Relaxed structures from a DFT study of As substituting for Si at the coincidence interface of C54 TiSi2(001) with bcc Ta(110)

They can include metastable forms and reference structures, such as a clean host or a free molecule. Learned potentials proposed many of the starting structures, and made any amorphous part.

A slab (AsSi71Ta60Ti36), relaxed in r2SCAN with the first 33 atoms held:
168
Lattice="7.1153 4.1324 0 -7.2 12.3972 0 0 0 33.49" pbc="T T F"
Ta 2.035 4.507 12.971
Ta -0.79 9.544 13.303
Ta -2.353 11.867 13.297
Ta -1.022 14.981 13.343
Ta 0.564 1.54 13.354
Ta 3.406 1.986 13.377
Ta -0.773 4.052 13.422
Ta 4.842 4.965 13.412
Ta -2.115 6.433 13.356
Ta 0.659 7.025 13.376
Ta 3.507 7.469 13.354
Ta -3.633 8.828 13.431
Ta 0.491 12.584 13.43
Ta 2.095 10.055 13.56
Ta -5.242 11.346 13.56
Si 4.44 3.232 15.46
Si -0.367 5.791 15.47
Si -2.848 10.268 15.456
Si -0.292 11.151 15.455
Si 2.057 1.671 15.593
Ti 2.036 4.512 15.587
Si -3.042 7.256 15.608
Si 2.013 7.353 15.588
Si -0.079 14.169 15.589
Si -0.278 2.968 15.663
Ti 6.833 4.409 15.73
Si 4.355 6.055 15.655
Ti -0.439 8.493 15.702
Ti 4.353 8.743 15.731
Ti -2.695 12.928 15.699
Ti 1.993 12.774 15.815
Si 1.973 9.988 16.05
Si -5.097 11.433 16.051
Ta 1.315 2.972 6.507
Ta 4.163 3.527 6.511
Ta -0.099 5.486 6.513
Ta 2.75 6.041 6.508
Ta 5.59 6.573 6.518
Ta -1.557 7.955 6.532
Ta 1.311 8.522 6.531
Ta 4.16 9.088 6.517
Ta -2.995 10.424 6.543
Ta -0.142 10.983 6.543
Ta 2.704 11.539 6.54
Ta -4.447 12.887 6.529
Ta -1.579 13.453 6.53
Ta 1.275 14.001 6.538
Ta -0.18 16.454 6.515
Ta 0.606 1.456 8.719
Ta -0.817 3.963 8.709
Ta 2.033 4.506 8.686
Ta 4.882 5.051 8.707
Ta -2.239 6.445 8.746
Ta 0.606 7.007 8.72
Ta 3.459 7.557 8.721
Ta -0.834 9.474 8.749
Ta -2.303 11.934 8.747
Ta -3.742 14.402 8.717
Ta -0.898 14.964 8.743
Ta -3.698 8.911 8.771
Ta 2.022 10.036 8.767
Ta -5.159 11.373 8.764
Ta 0.561 12.497 8.77
Ta 1.278 2.922 10.995
Ta 4.162 3.523 11.012
Ta 6.998 4.079 11.043
Ta -0.097 5.489 11.016
Ta 2.788 6.09 10.993
Ta 5.591 6.574 11.049
Ta -1.533 7.944 11.042
Ta 4.183 9.068 11.049
Ta -1.605 13.462 11.037
Ta 1.333 8.557 11.071
Ta -3.012 10.414 11.061
Ta -0.126 10.993 11.063
Ta 2.705 11.528 11.111
Ta -4.468 12.851 11.069
Ta 1.272 14.013 11.108
Si 3.285 3.855 17.742
Si 0.788 5.178 17.748
Ti -1.567 14.87 17.748
Ti 0.881 2.437 17.84
Si -1.466 3.813 17.817
Si 5.541 5.215 17.807
Ti -1.561 6.547 17.764
Ti 3.195 6.595 17.83
Si 0.839 7.949 17.818
Si -1.629 9.277 17.806
Si -1.503 12.125 17.789
Si -3.964 13.467 17.813
Si -3.902 7.965 17.904
Ti -3.853 10.691 17.947
Si -6.332 12.128 17.945
Si 0.769 13.448 17.894
Si 3.199 9.298 17.951
Ti 0.723 10.719 17.952
Si 5.646 3.849 19.936
Si 3.164 5.171 19.948
Si -1.498 7.944 19.947
Si -1.613 13.47 19.924
Si 0.829 1.086 20.016
Ti 3.224 2.475 19.952
Si 0.887 3.865 19.977
Si -1.577 5.164 19.968
Ti 0.835 6.556 19.974
Ti 5.582 6.58 19.982
Si 3.244 7.95 20.024
Si -3.964 9.304 20.028
Si 0.787 9.27 20.004
Ti -1.559 10.703 19.955
Ti 3.196 10.7 20.025
Si -3.915 12.139 19.992
Si 0.835 12.113 20.017
Ti 0.807 14.845 20.011
Si -0.292 1.802 22.117
Si 2.006 3.146 22.143
Ti 4.421 4.525 22.077
Si -2.674 5.871 22.148
Si 2.058 5.892 22.149
Si -0.397 7.223 22.14
Si 4.355 7.258 22.148
Ti -2.731 8.625 22.103
Ti 2.001 8.625 22.139
Si -5.09 10.031 22.113
Si -0.349 10.017 22.112
Si -2.784 11.374 22.076
Si 1.944 11.389 22.092
Ti -5.127 12.791 22.117
Ti -0.398 12.785 22.093
Si -2.733 14.193 22.053
Si -0.437 15.53 22.087
Ti -0.35 4.521 22.156
Si 4.402 3.113 24.205
Ti 6.859 4.496 24.217
Si 4.479 5.862 24.219
Si -2.989 7.26 24.168
Si 2.015 10.09 24.232
Si -5.114 11.372 24.25
Si -0.432 11.401 24.232
Ti -2.738 12.795 24.171
Ti 1.965 12.773 24.223
Si -0.319 14.175 24.215
Si 2.147 1.763 24.289
Si -0.338 3.102 24.306
Si -0.284 5.9 24.303
Si 2.001 7.251 24.289
Ti -0.312 8.655 24.282
Si -2.703 10.017 24.251
Ti 2.01 4.524 24.386
Ti 4.366 8.63 24.416
Si -1.888 6.629 26.081
Si 5.61 5.105 26.295
Si 2.395 8.879 26.28
Si -1.573 12.153 26.335
Ti -1.511 14.842 26.328
Ti 0.864 2.366 26.4
Ti 3.346 6.527 26.369
Ti 0.563 6.993 26.413
Si -1.625 9.369 26.395
Ti -3.886 10.675 26.399
Ti 0.723 10.762 26.388
Si -6.191 12.008 26.358
Si -3.834 13.402 26.406
Si 0.795 13.503 26.385
Si 3.483 3.73 26.46
Si -4.179 8.069 26.557
As -1.464 3.292 26.969
Si 1.575 4.766 27.122

A slab (AsSi71Ta60Ti36), relaxed in r2SCAN with the first 33 atoms held:
168
Lattice="7.1153 4.1324 0 -7.2 12.3972 0 0 0 33.49" pbc="T T F"
Ta 2.035 4.507 12.971
Ta -0.79 9.544 13.303
Ta -2.353 11.867 13.297
Ta -1.022 14.981 13.343
Ta 0.564 1.54 13.354
Ta 3.406 1.986 13.377
Ta -0.773 4.052 13.422
Ta 4.842 4.965 13.412
Ta -2.115 6.433 13.356
Ta 0.659 7.025 13.376
Ta 3.507 7.469 13.354
Ta -3.633 8.828 13.431
Ta 0.491 12.584 13.43
Ta 2.095 10.055 13.56
Ta -5.242 11.346 13.56
Si 4.44 3.232 15.46
Si -0.367 5.791 15.47
Si -2.848 10.268 15.456
Si -0.292 11.151 15.455
Si 2.057 1.671 15.593
Ti 2.036 4.512 15.587
Si -3.042 7.256 15.608
Si 2.013 7.353 15.588
Si -0.079 14.169 15.589
Si -0.278 2.968 15.663
Ti 6.833 4.409 15.73
Si 4.355 6.055 15.655
Ti -0.439 8.493 15.702
Ti 4.353 8.743 15.731
Ti -2.695 12.928 15.699
Ti 1.993 12.774 15.815
Si 1.973 9.988 16.05
Si -5.097 11.433 16.051
Ta 1.314 2.972 6.508
Ta 4.163 3.528 6.512
Ta -0.099 5.486 6.513
Ta 2.75 6.041 6.508
Ta 5.59 6.573 6.518
Ta -1.557 7.955 6.532
Ta 1.311 8.522 6.531
Ta 4.16 9.089 6.517
Ta -2.995 10.424 6.543
Ta -0.142 10.984 6.543
Ta 2.704 11.539 6.54
Ta -4.448 12.887 6.529
Ta -1.579 13.453 6.53
Ta 1.275 14.002 6.538
Ta -0.18 16.454 6.515
Ta 0.605 1.456 8.72
Ta -0.818 3.963 8.709
Ta 2.032 4.507 8.686
Ta 4.882 5.051 8.708
Ta -2.239 6.445 8.746
Ta 0.606 7.007 8.72
Ta 3.459 7.557 8.721
Ta -0.834 9.474 8.749
Ta -2.303 11.934 8.747
Ta -3.742 14.402 8.718
Ta -0.898 14.964 8.742
Ta -3.698 8.911 8.771
Ta 2.022 10.036 8.767
Ta -5.159 11.373 8.764
Ta 0.561 12.497 8.77
Ta 1.278 2.922 10.995
Ta 4.162 3.523 11.012
Ta 6.998 4.079 11.043
Ta -0.098 5.489 11.017
Ta 2.787 6.09 10.993
Ta 5.591 6.574 11.049
Ta -1.533 7.944 11.043
Ta 4.183 9.069 11.049
Ta -1.605 13.463 11.036
Ta 1.332 8.558 11.071
Ta -3.012 10.414 11.061
Ta -0.126 10.993 11.063
Ta 2.705 11.528 11.111
Ta -4.469 12.851 11.068
Ta 1.272 14.013 11.108
Si 3.288 3.852 17.74
Si 0.79 5.182 17.746
Ti -1.569 14.867 17.748
Ti 0.882 2.434 17.83
Si -1.466 3.818 17.811
Si 5.545 5.214 17.802
Ti -1.559 6.553 17.762
Ti 3.197 6.598 17.829
Si 0.84 7.953 17.822
Si -1.629 9.282 17.814
Si -1.506 12.122 17.798
Si -3.967 13.463 17.817
Si -3.9 7.968 17.906
Si -6.332 12.126 17.943
Si 0.766 13.445 17.895
Si 3.201 9.3 17.951
Ti -3.858 10.69 17.955
Ti 0.724 10.719 17.956
Si 5.65 3.85 19.933
Si 3.172 5.17 19.943
Si -1.609 13.47 19.926
Si 0.835 1.086 20.004
Ti 3.227 2.475 19.956
Si 0.895 3.862 19.952
Si -1.586 5.173 19.953
Ti 0.834 6.557 19.977
Ti 5.586 6.582 19.966
Si -1.503 7.949 19.954
Si 3.239 7.951 20.021
Si -3.964 9.301 20.044
Si 0.785 9.273 20.017
Ti -1.559 10.704 19.977
Ti 3.189 10.704 20.025
Si -3.916 12.14 20.001
Si 0.837 12.114 20.025
Ti 0.814 14.844 20.009
Si -0.29 1.813 22.086
Si 2.013 3.162 22.137
Ti -0.341 4.522 22.101
Ti 4.43 4.526 22.075
Si -2.674 5.893 22.132
Si 2.071 5.882 22.145
Si -0.392 7.239 22.15
Si 4.367 7.241 22.125
Ti -2.732 8.618 22.133
Ti 2.003 8.623 22.148
Si -5.09 10.04 22.128
Si -0.35 10.002 22.148
Si -2.791 11.38 22.101
Si 1.942 11.39 22.103
Ti -5.145 12.797 22.121
Ti -0.399 12.782 22.098
Si -2.741 14.17 22.057
Si -0.436 15.52 22.075
Si 4.435 3.098 24.174
Ti 6.84 4.514 24.18
Si -0.274 5.858 24.232
Si 4.51 5.864 24.232
Si -2.975 7.239 24.234
Si 2.015 10.093 24.239
Si -0.418 11.402 24.232
Ti -2.76 12.802 24.21
Ti 1.979 12.776 24.242
Si -0.31 14.182 24.211
Si 2.098 1.788 24.281
Si -0.339 3.155 24.256
Si 2.004 7.213 24.291
Ti 4.314 8.616 24.316
Si -2.755 10.027 24.262
Si -5.166 11.402 24.274
Ti 2.034 4.546 24.409
Ti -0.317 8.638 24.362
Si -1.827 6.357 26.053
Si -1.427 3.757 26.346
Si 2.285 8.765 26.26
Si -1.508 12.135 26.333
Ti -1.518 14.785 26.337
Ti 0.845 2.47 26.4
Si 3.576 3.732 26.355
Si 5.746 5.081 26.401
Ti 3.415 6.506 26.384
Ti 0.623 6.742 26.406
Si -1.661 9.617 26.408
Ti -3.946 10.753 26.402
Ti 0.755 10.763 26.379
Si -6.344 12.128 26.39
Si -3.957 13.5 26.381
Si 0.798 13.507 26.401
Si -4.235 8.153 26.641
As 1.754 4.726 27.417
